Relaxed point defects in BaAuSn3 (I4mm)

Each is one defect in a periodic cell, named by the atoms that it adds and removes. Nearby atoms may have rearranged, and its site needn't be the most stable one. Unless it was free, the lattice is the bulk crystal's, which may come from another functional.

One Sn vacancy (Au10Ba10Sn29), relaxed in LDA:
49
Lattice="-9.9366 4.9683 0 -4.9683 -9.9366 0 0 -9.9366 10.9093" pbc="T T T"
Ba -9.936 -4.967 0.003
Ba -9.931 -0.013 0
Ba -9.938 4.938 0.002
Sn -7.296 -7.443 1.121
Sn -12.576 -2.493 1.102
Sn -7.461 -2.523 1.085
Sn -2.48 -2.491 1.09
Sn -7.441 2.521 1.094
Sn -9.842 -7.431 2.63
Sn -10.027 -2.509 2.618
Sn -7.348 -9.874 2.722
Sn -7.364 -5.024 2.736
Sn -2.585 -5.034 2.717
Sn -12.5 -4.907 2.728
Sn -4.965 -2.406 2.69
Sn -7.451 -0.003 2.706
Sn -9.935 2.404 2.695
Au -9.878 -9.864 3.841
Au -9.933 -4.966 3.807
Au -9.994 -0.078 3.832
Au -4.954 -10.117 3.961
Au -4.97 -4.782 3.964
Ba -12.393 -7.454 5.417
Ba -7.414 -7.457 5.426
Ba -2.517 -7.454 5.417
Ba -7.477 -2.484 5.419
Ba -7.451 -12.421 5.451
Sn -4.97 -14.904 6.498
Sn -9.937 -9.949 6.508
Sn -9.934 -4.963 6.478
Sn -4.954 -9.909 6.577
Sn -4.972 -4.989 6.575
Sn -12.424 -9.941 8.147
Sn -9.931 -7.45 8.135
Sn -9.94 -2.483 8.142
Sn -7.431 -14.909 8.161
Sn -9.937 -12.417 8.168
Sn -4.957 -12.426 8.153
Sn -7.464 -9.935 8.16
Sn -2.448 -9.927 8.164
Sn -4.963 -7.446 8.206
Sn -7.481 -4.969 8.156
Au -12.418 -12.419 9.339
Au -7.443 -12.415 9.331
Au -2.471 -12.423 9.328
Au -7.466 -7.456 9.339
Au -2.474 -7.447 9.361
Ba -4.963 -14.881 10.904
Ba -4.966 -9.933 10.906
